Relaxed structures from a DFT study of Te on Si's site at the 30° Shockley partial in Si (Fd-3m)

They can include metastable forms and reference structures, such as a clean host or a free molecule. Learned potentials proposed many of the starting structures, and made any amorphous part.

The defect in the dipole's cell (Si575Te, charge +1, net moment 1 μB), relaxed in r2SCAN:
576
Lattice="20.5541 -18.8822 0.9265 19.5229 18.8822 -0.7957 0 0 15.3992" pbc="T T T"
Si 11.994 9.025 -0.312
Si 27.566 9.823 -0.272
Si 25.377 6.675 -0.172
Si 25.36 9.023 -0.185
Si 14.234 9.806 -0.2
Si 14.262 12.173 -0.179
Si 16.547 3.531 -0.08
Si 23.213 3.534 -0.057
Si 16.498 5.887 -0.147
Si 23.167 5.886 -0.12
Si 18.723 6.667 -0.119
Si 18.706 9.023 -0.137
Si 20.929 9.807 -0.134
Si 20.94 12.163 -0.107
Si 23.159 12.95 -0.134
Si 16.503 12.951 -0.117
Si 23.195 15.305 -0.07
Si 21.008 2.74 -0.036
Si 16.564 15.31 -0.046
Si 18.805 16.106 -0.022
Si 12.378 -0.412 0.141
Si 18.905 -0.4 0.09
Si 25.472 -0.431 0.109
Si 14.549 0.388 0.072
Si 21.107 0.387 0.077
Si 19.043 -2.753 0.187
Si 27.59 0.448 0.212
Si 12.421 -2.779 0.265
Si 25.727 -2.769 0.291
Si 28.082 -6.673 0.422
Si 10.287 -6.035 0.43
Si 10.283 -3.727 0.433
Si 30.324 -5.872 0.527
Si 30.35 -3.484 0.515
Si 8.048 -6.727 0.55
Si 5.878 -2.772 0.666
Si 32.616 -2.722 0.829
Si 5.955 -0.392 0.844
Si 3.792 0.409 0.933
Si 39.555 -0.408 1.056
Si 37.364 0.398 1.103
Si 4.066 2.764 1.158
Si 6.333 3.528 1.242
Si 32.812 -0.376 1.26
Si 6.376 5.892 1.32
Si 33.113 3.606 1.417
Si 33.131 5.945 1.468
Si 8.626 6.643 1.522
Si 30.905 2.863 1.633
Si 28.7 6.704 1.59
Si 28.688 9.047 1.618
Si 10.877 9.828 1.589
Si 9.187 -0.625 1.714
Si 10.95 2.693 1.682
Si 13.136 5.878 1.685
Si 26.496 5.907 1.744
Si 15.358 9.027 1.739
Si 24.251 9.801 1.749
Si 13.173 3.515 1.766
Si 26.529 3.556 1.812
Si 19.838 5.881 1.816
Si 15.366 6.665 1.762
Si 22.054 6.666 1.806
Si 22.036 9.018 1.788
Si 17.59 9.807 1.784
Si 24.253 12.15 1.772
Si 17.61 12.166 1.81
Si 19.838 12.952 1.826
Si 17.673 2.743 1.87
Si 24.332 2.746 1.868
Si 19.889 3.527 1.878
Si 19.891 15.309 1.895
Si 22.115 16.107 1.878
Si 15.592 -0.401 2.046
Si 22.211 -0.407 2.021
Si 28.812 -0.393 2.031
Si 11.246 0.367 2.038
Si 17.795 0.39 2.013
Si 24.395 0.392 2.015
Si 17.966 -16.116 2.082
Si 20.192 -15.32 2.07
Si 20.239 -12.963 2.145
Si 20.165 -3.542 2.123
Si 15.722 -2.755 2.131
Si 22.379 -2.758 2.138
Si 15.82 -12.159 2.194
Si 22.469 -12.181 2.166
Si 15.818 -9.811 2.224
Si 22.483 -9.823 2.198
Si 18.034 -9.029 2.19
Si 24.715 -9.047 2.25
Si 18.009 -6.677 2.181
Si 24.7 -6.686 2.233
Si 13.568 -5.907 2.24
Si 20.225 -5.896 2.176
Si 13.524 -3.554 2.192
Si 26.887 -3.542 2.248
Si 11.386 -9.067 2.34
Si 26.932 -5.903 2.317
Si 9.17 -2.885 2.325
Si 29.109 -2.723 2.338
Si 30.884 0.608 2.256
Si 29.2 -9.857 2.411
Si 11.373 -6.729 2.366
Si 31.457 -6.674 2.484
Si 6.941 -5.955 2.493
Si 6.961 -3.617 2.541
Si 33.704 -5.911 2.663
Si 33.754 -3.547 2.738
Si 7.259 0.364 2.693
Si 36.02 -2.775 2.812
Si 2.724 -0.407 2.85
Si 0.537 0.399 2.897
Si 36.293 -0.419 3.02
Si 34.128 0.385 3.102
Si 7.479 2.705 3.15
Si 34.202 2.765 3.29
Si 32.027 6.718 3.412
Si 9.748 3.431 3.538
Si 29.788 3.719 3.52
Si 9.753 5.822 3.481
Si 29.786 6.027 3.529
Si 11.995 9.024 3.542
Si 11.988 6.644 3.584
Si 27.58 9.812 3.571
Si 14.315 2.735 3.733
Si 27.65 2.775 3.726
Si 16.493 5.882 3.704
Si 23.175 5.886 3.729
Si 18.718 6.665 3.732
Si 25.384 6.682 3.676
Si 18.706 9.022 3.712
Si 25.365 9.03 3.664
Si 14.233 9.809 3.652
Si 20.929 9.808 3.716
Si 14.259 12.177 3.674
Si 20.946 12.164 3.741
Si 16.5 12.951 3.738
Si 23.167 12.952 3.713
Si 21.015 2.743 3.814
Si 16.54 3.525 3.774
Si 23.222 3.533 3.79
Si 16.556 15.31 3.811
Si 23.217 15.309 3.775
Si 18.795 16.105 3.833
Si 18.93 -0.398 3.941
Si 25.511 -0.404 3.948
Si 21.123 0.39 3.936
Si 27.681 0.409 3.905
Si 21.279 -16.115 3.986
Si 16.887 -15.313 4.03
Si 23.521 -15.322 4.016
Si 19.048 -2.752 4.038
Si 12.224 -0.429 4.048
Si 14.437 0.386 3.955
Si 16.917 -12.957 4.101
Si 23.576 -12.963 4.093
Si 19.137 -12.172 4.079
Si 19.143 -9.816 4.111
Si 21.367 -9.036 4.12
Si 21.345 -6.68 4.109
Si 16.899 -5.894 4.107
Si 23.57 -5.902 4.142
Si 16.842 -3.542 4.057
Si 23.515 -3.546 4.082
Si 12.414 -2.775 4.122
Si 25.734 -2.751 4.132
Si 25.818 -12.19 4.162
Si 12.507 -9.833 4.236
Si 25.842 -9.823 4.188
Si 14.711 -9.029 4.158
Si 14.689 -6.68 4.153
Si 28.083 -9.046 4.307
Si 28.091 -6.666 4.266
Si 10.244 -5.915 4.287
Si 10.224 -3.554 4.297
Si 30.348 -3.459 4.313
Si 8.045 -6.724 4.398
Si 30.329 -5.847 4.363
Si 5.919 -2.792 4.508
Si 6.136 -0.43 4.631
Si 32.635 -2.736 4.654
Si 3.931 0.391 4.736
Si 30.94 0.609 4.721
Si 39.51 -0.409 4.939
Si 32.997 -0.404 5
Si 37.323 0.398 4.993
Si 4.086 2.755 4.997
Si 6.348 3.518 5.075
Si 33.139 3.617 5.235
Si 6.386 5.886 5.161
Si 30.938 2.872 5.344
Si 33.142 5.954 5.311
Si 8.631 6.643 5.367
Si 10.875 9.839 5.437
Si 10.921 2.679 5.548
Si 13.126 5.867 5.539
Si 28.689 6.739 5.485
Si 28.684 9.071 5.492
Si 13.156 3.5 5.621
Si 26.533 3.556 5.645
Si 26.496 5.908 5.595
Si 15.36 6.659 5.613
Si 15.357 9.021 5.587
Si 22.035 9.018 5.638
Si 17.59 9.803 5.634
Si 24.249 9.802 5.599
Si 24.248 12.149 5.627
Si 29 -0.356 5.731
Si 17.679 2.745 5.718
Si 24.339 2.748 5.72
Si 19.894 3.53 5.727
Si 19.841 5.883 5.664
Si 22.057 6.666 5.653
Si 17.614 12.162 5.658
Si 19.843 12.951 5.673
Si 19.899 15.308 5.738
Si 22.126 16.107 5.719
Si 17.816 0.393 5.845
Si 17.962 -16.115 5.938
Si 20.189 -15.317 5.925
Si 15.623 -0.401 5.857
Si 22.238 -0.403 5.877
Si 24.433 0.394 5.863
Si 20.238 -12.96 5.997
Si 15.829 -12.152 6.039
Si 22.467 -12.174 6.018
Si 22.486 -9.815 6.048
Si 18.038 -9.024 6.041
Si 18.011 -6.673 6.035
Si 20.228 -5.892 6.028
Si 13.531 -3.555 6.041
Si 20.17 -3.538 5.975
Si 15.728 -2.754 5.975
Si 22.385 -2.755 5.987
Si 11.088 0.348 5.988
Si 15.823 -9.804 6.074
Si 24.72 -9.036 6.1
Si 24.713 -6.672 6.08
Si 13.574 -5.907 6.083
Si 26.918 -3.514 6.082
Si 11.387 -9.064 6.165
Si 11.378 -6.729 6.167
Si 26.948 -5.882 6.159
Si 29.154 -2.691 6.157
Si 29.202 -9.856 6.258
Si 31.449 -6.66 6.327
Si 6.936 -5.959 6.348
Si 9.143 -2.874 6.302
Si 6.943 -3.622 6.42
Si 33.697 -5.905 6.517
Si 33.743 -3.538 6.592
Si 2.788 -0.406 6.647
Si 7.091 0.394 6.648
Si 36.005 -2.768 6.668
Si 0.599 0.399 6.705
Si 36.196 -0.405 6.901
Si 9.14 -0.622 6.96
Si 34.004 0.424 6.982
Si 7.448 2.723 7.02
Si 34.175 2.786 7.14
Si 29.841 3.586 7.326
Si 9.745 5.829 7.335
Si 32.034 6.725 7.257
Si 9.731 3.44 7.395
Si 29.826 5.937 7.361
Si 11.983 6.648 7.434
Si 11.993 9.028 7.387
Si 27.564 9.831 7.426
Si 25.377 6.68 7.522
Si 25.36 9.027 7.513
Si 14.234 9.807 7.499
Si 14.263 12.174 7.517
Si 14.328 2.736 7.58
Si 27.665 2.779 7.557
Si 16.546 3.533 7.622
Si 23.223 3.533 7.637
Si 16.497 5.888 7.554
Si 23.17 5.886 7.58
Si 18.722 6.668 7.582
Si 18.706 9.024 7.564
Si 20.929 9.808 7.567
Si 20.94 12.164 7.594
Si 16.505 12.95 7.582
Si 23.159 12.95 7.567
Si 23.194 15.306 7.631
Si 27.847 0.432 7.657
Si 21.016 2.741 7.664
Si 16.566 15.309 7.651
Si 18.808 16.106 7.677
Si 21.296 -16.115 7.828
Si 12.374 -0.411 7.843
Si 18.916 -0.397 7.797
Si 25.638 -0.393 7.755
Si 14.544 0.389 7.775
Si 21.123 0.389 7.784
Si 16.874 -15.312 7.881
Si 23.534 -15.323 7.856
Si 23.583 -12.964 7.936
Si 19.136 -12.171 7.93
Si 16.839 -3.536 7.909
Si 23.531 -3.536 7.926
Si 19.047 -2.75 7.888
Si 16.915 -12.955 7.951
Si 25.825 -12.194 8.006
Si 19.147 -9.814 7.961
Si 25.846 -9.824 8.034
Si 14.709 -9.028 8.009
Si 21.371 -9.031 7.97
Si 14.682 -6.679 8.006
Si 21.354 -6.674 7.957
Si 16.893 -5.889 7.958
Si 23.581 -5.893 7.989
Si 12.42 -2.778 7.965
Si 25.757 -2.744 7.967
Si 12.495 -9.812 8.086
Si 28.091 -6.661 8.112
Si 10.287 -6.034 8.13
Si 10.282 -3.726 8.133
Si 28.084 -9.043 8.155
Si 8.046 -6.721 8.249
Si 30.326 -5.837 8.214
Si 30.34 -3.444 8.157
Si 5.878 -2.774 8.367
Si 32.616 -2.724 8.513
Si 5.953 -0.393 8.545
Si 3.789 0.409 8.635
Si 39.574 -0.409 8.75
Si 37.392 0.4 8.79
Si 32.898 -0.383 8.899
Si 4.065 2.764 8.858
Si 6.333 3.529 8.942
Si 6.377 5.894 9.02
Si 33.135 3.62 9.105
Si 33.144 5.958 9.161
Si 8.625 6.647 9.222
Si 30.913 2.929 9.274
Si 28.7 6.733 9.291
Si 28.687 9.068 9.322
Si 10.876 9.838 9.286
Si 9.184 -0.625 9.415
Si 10.948 2.693 9.382
Si 13.135 5.879 9.384
Si 26.504 5.916 9.435
Si 15.357 9.029 9.439
Si 13.171 3.516 9.466
Si 26.542 3.565 9.477
Si 19.84 5.882 9.515
Si 15.365 6.667 9.462
Si 22.056 6.666 9.504
Si 22.036 9.019 9.488
Si 17.589 9.809 9.485
Si 24.252 9.801 9.45
Si 24.253 12.15 9.474
Si 17.608 12.168 9.511
Si 19.837 12.953 9.527
Si 28.895 -0.372 9.641
Si 17.676 2.744 9.569
Si 24.35 2.751 9.564
Si 19.892 3.528 9.575
Si 19.889 15.31 9.597
Si 22.114 16.107 9.58
Si 15.592 -0.4 9.746
Si 22.284 -0.399 9.702
Si 11.242 0.367 9.739
Si 17.796 0.392 9.712
Si 24.498 0.398 9.669
Si 17.977 -16.114 9.776
Si 20.2 -15.317 9.767
Si 20.244 -12.96 9.843
Si 20.178 -3.534 9.821
Si 15.723 -2.753 9.831
Si 22.398 -2.751 9.831
Si 30.967 0.658 9.753
Si 22.473 -12.177 9.864
Si 15.831 -12.149 9.891
Si 15.825 -9.801 9.922
Si 22.488 -9.817 9.897
Si 18.041 -9.022 9.889
Si 24.721 -9.039 9.948
Si 18.016 -6.67 9.88
Si 24.71 -6.676 9.929
Si 13.57 -5.903 9.939
Si 20.234 -5.888 9.874
Si 13.525 -3.551 9.892
Si 26.909 -3.525 9.928
Si 11.389 -9.06 10.04
Si 26.944 -5.89 10.01
Si 9.169 -2.885 10.025
Si 29.134 -2.704 10.017
Si 29.201 -9.852 10.108
Si 11.375 -6.723 10.066
Si 31.455 -6.661 10.169
Si 6.942 -5.956 10.196
Si 6.96 -3.618 10.243
Si 33.705 -5.909 10.359
Si 33.756 -3.545 10.425
Si 7.255 0.365 10.394
Si 36.024 -2.773 10.508
Si 2.721 -0.406 10.554
Si 0.531 0.4 10.603
Si 36.33 -0.42 10.704
Si 34.172 0.383 10.773
Si 7.477 2.705 10.85
Si 34.214 2.765 10.981
Si 32.038 6.725 11.107
Si 9.746 3.432 11.238
Si 29.809 3.74 11.193
Si 9.752 5.823 11.18
Si 29.794 6.045 11.222
Si 11.993 9.028 11.238
Si 11.987 6.647 11.282
Si 27.581 9.81 11.28
Si 14.315 2.735 11.432
Si 27.659 2.841 11.419
Si 16.493 5.883 11.403
Si 23.178 5.886 11.426
Si 18.718 6.666 11.431
Si 25.389 6.677 11.374
Si 18.705 9.023 11.412
Si 25.367 9.027 11.364
Si 14.231 9.811 11.352
Si 20.929 9.808 11.416
Si 14.256 12.18 11.374
Si 20.945 12.165 11.441
Si 16.497 12.954 11.439
Si 23.167 12.952 11.414
Si 27.69 0.489 11.458
Si 21.02 2.743 11.509
Si 16.54 3.526 11.472
Si 23.226 3.533 11.482
Si 16.551 15.313 11.512
Si 23.216 15.309 11.476
Si 18.791 16.107 11.535
Si 18.948 -0.397 11.626
Si 21.151 0.39 11.61
Si 21.278 -16.115 11.687
Si 16.896 -15.31 11.722
Si 23.52 -15.322 11.717
Si 19.053 -2.75 11.733
Si 12.223 -0.429 11.747
Si 25.548 -0.399 11.66
Si 14.435 0.386 11.653
Si 16.923 -12.954 11.797
Si 23.576 -12.963 11.793
Si 19.142 -12.169 11.777
Si 19.147 -9.812 11.81
Si 21.371 -9.031 11.818
Si 21.351 -6.674 11.808
Si 16.902 -5.89 11.805
Si 23.579 -5.896 11.839
Si 16.846 -3.539 11.755
Si 23.525 -3.538 11.78
Si 12.414 -2.775 11.822
Si 25.753 -2.749 11.816
Si 25.818 -12.189 11.862
Si 12.511 -9.827 11.934
Si 25.843 -9.821 11.886
Si 14.716 -9.024 11.857
Si 14.692 -6.677 11.852
Si 28.083 -9.042 12.006
Si 28.091 -6.661 11.962
Si 10.244 -5.915 11.988
Si 10.224 -3.554 11.997
Si 30.362 -3.457 11.99
Si 8.045 -6.725 12.103
Si 30.334 -5.851 12.063
Si 31.201 0.742 12.098
Si 5.918 -2.792 12.21
Si 6.133 -0.43 12.333
Si 32.649 -2.743 12.352
Si 3.927 0.392 12.439
Si 39.496 -0.407 12.647
Si 33.073 -0.425 12.679
Si 37.304 0.398 12.705
Si 4.084 2.755 12.698
Si 6.347 3.518 12.775
Si 33.161 3.63 12.928
Si 6.385 5.886 12.861
Si 30.962 2.889 13.011
Si 33.15 5.963 13.009
Si 8.63 6.643 13.067
Si 10.875 9.835 13.136
Si 10.921 2.679 13.246
Si 13.126 5.867 13.237
Si 28.698 6.715 13.194
Si 28.688 9.055 13.198
Si 13.157 3.5 13.32
Si 26.497 5.906 13.299
Si 15.36 6.659 13.312
Si 15.356 9.022 13.286
Si 22.035 9.017 13.336
Si 17.589 9.804 13.333
Si 24.25 9.799 13.299
Si 24.249 12.147 13.327
Si 17.68 2.744 13.414
Si 24.327 2.753 13.422
Si 19.895 3.528 13.422
Si 26.522 3.552 13.355
Si 19.841 5.882 13.362
Si 22.057 6.665 13.35
Si 17.612 12.163 13.358
Si 19.841 12.952 13.373
Si 19.897 15.309 13.439
Si 22.124 16.108 13.419
Si 15.627 -0.402 13.55
Si 17.822 0.392 13.531
Si 17.956 -16.115 13.638
Si 20.184 -15.318 13.626
Si 22.23 -0.405 13.565
Te 29.132 -0.27 13.577
Si 24.42 0.402 13.555
Si 20.235 -12.961 13.697
Si 22.465 -12.176 13.718
Si 15.836 -12.148 13.738
Si 22.483 -9.817 13.748
Si 18.04 -9.023 13.741
Si 18.011 -6.672 13.733
Si 20.228 -5.892 13.726
Si 13.531 -3.557 13.74
Si 20.169 -3.538 13.672
Si 15.728 -2.755 13.672
Si 22.385 -2.756 13.684
Si 11.089 0.348 13.687
Si 15.825 -9.801 13.773
Si 24.718 -9.041 13.8
Si 24.704 -6.679 13.782
Si 13.574 -5.909 13.782
Si 26.877 -3.53 13.792
Si 11.388 -9.069 13.866
Si 11.377 -6.732 13.867
Si 26.943 -5.9 13.865
Si 29.156 -2.881 13.896
Si 29.201 -9.856 13.957
Si 31.45 -6.664 14.029
Si 9.143 -2.874 14.002
Si 6.935 -5.959 14.05
Si 6.943 -3.622 14.121
Si 33.695 -5.905 14.221
Si 33.741 -3.539 14.301
Si 2.781 -0.405 14.35
Si 7.093 0.394 14.347
Si 36 -2.765 14.372
Si 0.588 0.399 14.411
Si 36.154 -0.399 14.618
Si 9.142 -0.622 14.658
Si 33.946 0.428 14.721
Si 7.449 2.723 14.719
Si 34.16 2.788 14.848
Si 29.849 3.492 15.047
Si 9.745 5.828 15.034
Si 32.025 6.704 14.958
Si 9.732 3.44 15.094
Si 29.827 5.872 15.064
Si 11.984 6.646 15.133
Si 14.329 2.735 15.278
Si 27.633 2.774 15.281
Si 21.29 -16.116 15.53
Si 16.865 -15.317 15.584
Si 23.53 -15.325 15.557
Si 23.58 -12.966 15.637
Si 19.131 -12.176 15.631
Si 23.506 -3.554 15.631
Si 16.835 -3.54 15.607
Si 16.909 -12.96 15.653
Si 25.822 -12.198 15.706
Si 19.141 -9.82 15.662
Si 25.841 -9.83 15.735
Si 14.703 -9.039 15.708
Si 21.365 -9.039 15.67
Si 14.678 -6.687 15.705
Si 21.343 -6.683 15.658
Si 16.889 -5.894 15.657
Si 23.568 -5.908 15.692
Si 12.488 -9.828 15.786
Si 28.081 -9.052 15.856
